Relaxed structures: P63/mmc Zr(0001) on Pnma Sb2S3(100)

15 cells of Zr(0001) on 3 of Sb2S3(100), with [25-70] along [001]; the film is strained by −0.2% and −4.8% in the plane and +1.6% along its normal. The learned potential PET-MAD placed the film on the substrate, for up to three pairs of terminations. DFT then relaxed up to 6 Å on each side of the interface, with the rest of the substrate held and the rest of the film rigid, and the same atoms of each slab alone.

The interface (S72Sb48Zr75), relaxed in r2SCAN+rVV10:
195
Lattice="0 11.2201 0 -11.5166 0 0 0 0 48" pbc="T T F"
S -10.566 2.081 6.915
S -6.727 2.081 6.915
S -2.888 2.081 6.915
Sb -8.645 0.428 7.605
Sb -4.806 0.428 7.605
Sb -0.967 0.428 7.605
S -8.645 4.945 7.656
S -4.807 4.945 7.656
S -0.968 4.945 7.656
S -10.561 9.772 8.732
S -6.722 9.772 8.732
S -2.883 9.772 8.732
Sb -10.565 3.829 8.843
Sb -6.726 3.829 8.843
Sb -2.887 3.829 8.843
Sb -8.642 7.598 9.593
Sb -4.803 7.598 9.593
Sb -0.964 7.598 9.593
S -8.642 1.307 9.875
S -4.803 1.307 9.875
S -0.964 1.307 9.875
S -10.562 6.249 10.627
S -6.724 6.249 10.627
S -2.885 6.249 10.627
Sb -10.568 10.801 10.968
Sb -6.729 10.801 10.968
Sb -2.89 10.801 10.968
S -8.643 9.023 11.644
S -4.805 9.023 11.644
S -0.966 9.023 11.644
S -10.557 3.47 12.646
S -6.718 3.47 12.646
S -2.879 3.47 12.646
Sb -8.637 5.224 13.298
Sb -4.799 5.224 13.298
Sb -0.96 5.224 13.298
S -8.637 0.681 13.57
S -4.799 0.681 13.57
S -0.96 0.681 13.57
S -10.557 6.979 14.418
S -6.718 6.979 14.418
S -2.879 6.979 14.418
Sb -10.557 1.948 14.663
Sb -6.718 1.948 14.663
Sb -2.879 1.948 14.663
Sb -8.637 9.272 15.319
Sb -4.799 9.272 15.319
Sb -0.96 9.272 15.319
S -8.637 4.241 15.564
S -4.799 4.241 15.564
S -0.96 4.241 15.564
S -10.557 10.539 16.412
S -6.718 10.539 16.412
S -2.879 10.539 16.412
Sb -10.557 5.997 16.684
Sb -6.718 5.997 16.684
Sb -2.879 5.997 16.684
S -8.637 7.751 17.337
S -4.799 7.751 17.337
S -0.96 7.751 17.337
S -10.557 2.14 18.367
S -6.718 2.14 18.367
S -2.879 2.14 18.367
Sb -8.637 0.387 19.02
Sb -4.799 0.387 19.02
Sb -0.96 0.387 19.02
S -8.637 4.929 19.291
S -4.799 4.929 19.291
S -0.96 4.929 19.291
S -10.557 9.851 20.14
S -6.718 9.851 20.14
S -2.879 9.851 20.14
Sb -10.557 3.662 20.385
Sb -6.718 3.662 20.385
Sb -2.879 3.662 20.385
Sb -8.637 7.558 21.041
Sb -4.799 7.558 21.041
Sb -0.96 7.558 21.041
S -8.637 1.369 21.285
S -4.799 1.369 21.285
S -0.96 1.369 21.285
S -10.557 6.291 22.134
S -6.718 6.291 22.134
S -2.879 6.291 22.134
Sb -10.557 10.834 22.406
Sb -6.718 10.834 22.406
Sb -2.879 10.834 22.406
S -8.637 9.08 23.058
S -4.799 9.08 23.058
S -0.96 9.08 23.058
S -10.211 3.416 24.087
S -2.638 3.394 24.174
S -6.042 3.513 24.397
Sb -0.233 5.309 24.692
S -0.748 0.59 25.041
Sb -4.298 5.177 24.98
Sb -8.16 5.67 25.032
S -4.345 0.424 25.242
S -8.084 0.72 25.284
S -10.144 6.848 25.852
Sb -0.982 9.56 26.08
Sb -2.41 2.104 26.246
Sb -9.933 2.172 26.239
S -6.481 7.055 26.163
Sb -6.205 1.911 26.318
Sb -3.795 9.451 26.513
S -0.584 4.075 26.832
S -8.225 3.941 27.006
S -3.908 4.502 27.386
Sb -6.774 6.646 28.644
Zr -1.813 5.383 28.718
S -3.18 7.602 28.78
Sb -0.051 10.423 28.778
Sb -10.502 6.023 29.071
S -5.589 10.099 29.25
S -2.495 10.967 29.225
S -8.933 9.396 29.302
S -7.944 1.656 29.423
Zr -8.293 4.273 29.508
S -4.684 2.367 29.622
S -1.32 3.011 29.612
Zr -4.908 4.941 29.757
Zr -5.133 8.123 30.733
Zr -8.422 7.416 30.833
Zr -2.01 8.952 30.788
Zr -7.363 10.623 30.929
Zr -4.242 0.168 30.98
Zr -1.13 0.928 31.1
Zr -9.644 1.592 31.252
Zr -11.193 3.968 31.26
Zr -10.465 9.761 31.302
Zr -6.472 2.532 31.37
Zr -3.133 3.228 31.405
Sb -2.663 6.09 31.487
Zr -11.381 6.861 31.615
Zr -7.162 5.566 33.04
Zr -6.747 8.647 33.405
Zr -3.768 9.546 33.524
Zr -0.694 10.289 33.615
Zr -5.898 0.488 33.652
Zr -2.857 1.275 33.735
Zr -4.441 6.562 33.703
Zr -8.921 11.087 33.713
Zr -11.31 2.032 33.76
Zr -8.272 2.867 33.752
Zr -1.783 4.428 33.83
Zr -9.701 8.085 33.813
Zr -5.055 3.555 33.899
Zr -10.28 5.128 33.891
Zr -1.401 7.462 33.917
Zr -4.228 0.049 36.353
Zr -1.157 0.797 36.353
Zr -9.602 1.545 36.353
Zr -6.531 2.293 36.353
Zr -3.46 3.041 36.353
Zr -0.389 3.789 36.353
Zr -8.835 4.537 36.353
Zr -5.763 5.285 36.353
Zr -2.692 6.033 36.353
Zr -11.138 6.781 36.353
Zr -8.067 7.529 36.353
Zr -4.996 8.277 36.353
Zr -1.925 9.025 36.353
Zr -10.37 9.773 36.353
Zr -7.299 10.521 36.353
Zr -5.932 0.552 38.995
Zr -2.861 1.3 38.995
Zr -11.306 2.048 38.995
Zr -8.235 2.796 38.995
Zr -5.164 3.545 38.995
Zr -2.093 4.293 38.995
Zr -10.538 5.04 38.995
Zr -7.467 5.789 38.995
Zr -4.396 6.537 38.995
Zr -1.325 7.285 38.995
Zr -9.771 8.033 38.995
Zr -6.7 8.78 38.995
Zr -3.628 9.528 38.995
Zr -0.557 10.277 38.995
Zr -9.003 11.024 38.995
Zr -4.272 0.007 41.449
Zr -1.201 0.755 41.449
Zr -9.646 1.503 41.449
Zr -6.575 2.251 41.449
Zr -3.504 2.999 41.449
Zr -0.433 3.747 41.449
Zr -8.878 4.495 41.449
Zr -5.807 5.243 41.449
Zr -2.736 5.991 41.449
Zr -11.182 6.739 41.449
Zr -8.111 7.487 41.449
Zr -5.04 8.235 41.449
Zr -1.968 8.983 41.449
Zr -10.414 9.731 41.449
Zr -7.343 10.479 41.449

The strained slab of P63/mmc Zr(0001) alone (Zr75), relaxed in r2SCAN+rVV10:
75
Lattice="0 11.2201 0 -11.5166 0 0 0 0 24" pbc="T T F"
Zr -0.647 0.673 6.893
Zr -9.092 1.427 6.886
Zr -6.026 2.172 6.896
Zr -2.947 2.919 6.885
Zr -11.392 3.664 6.886
Zr -8.317 4.409 6.887
Zr -5.245 5.158 6.881
Zr -2.179 5.909 6.893
Zr -10.628 6.659 6.889
Zr -7.559 7.41 6.892
Zr -4.487 8.156 6.892
Zr -1.41 8.902 6.882
Zr -9.855 9.647 6.889
Zr -6.78 10.393 6.882
Zr -3.712 11.145 6.888
Zr -5.372 0.377 9.345
Zr -2.303 1.126 9.341
Zr -10.746 1.872 9.345
Zr -4.603 3.369 9.341
Zr -1.531 4.116 9.34
Zr -9.979 4.865 9.34
Zr -6.904 5.614 9.331
Zr -3.839 6.36 9.348
Zr -0.765 7.111 9.338
Zr -6.141 8.607 9.346
Zr -3.066 9.351 9.338
Zr -11.515 10.101 9.344
Zr -8.44 10.85 9.329
Zr -7.677 2.62 9.35
Zr -9.213 7.855 9.352
Zr -0.64 0.641 12.007
Zr -9.085 1.389 12.007
Zr -6.014 2.138 12.007
Zr -2.943 2.886 12.007
Zr -11.389 3.634 12.007
Zr -8.318 4.382 12.007
Zr -5.247 5.13 12.007
Zr -2.176 5.878 12.007
Zr -10.621 6.626 12.007
Zr -7.55 7.374 12.007
Zr -4.479 8.122 12.007
Zr -1.408 8.87 12.007
Zr -9.853 9.618 12.007
Zr -6.782 10.366 12.007
Zr -3.711 11.114 12.007
Zr -5.415 0.397 14.65
Zr -2.344 1.145 14.65
Zr -10.789 1.893 14.65
Zr -7.718 2.641 14.65
Zr -4.647 3.389 14.65
Zr -1.576 4.137 14.65
Zr -10.021 4.885 14.65
Zr -6.95 5.633 14.65
Zr -3.879 6.381 14.65
Zr -0.808 7.129 14.65
Zr -9.254 7.877 14.65
Zr -6.183 8.625 14.65
Zr -3.112 9.373 14.65
Zr -0.041 10.121 14.65
Zr -8.486 10.869 14.65
Zr -0.684 0.6 17.104
Zr -9.129 1.348 17.104
Zr -6.058 2.096 17.104
Zr -2.987 2.844 17.104
Zr -11.432 3.592 17.104
Zr -8.361 4.34 17.104
Zr -5.29 5.088 17.104
Zr -2.219 5.836 17.104
Zr -10.665 6.584 17.104
Zr -7.594 7.332 17.104
Zr -4.523 8.08 17.104
Zr -1.452 8.828 17.104
Zr -9.897 9.576 17.104
Zr -6.826 10.324 17.104
Zr -3.755 11.072 17.104
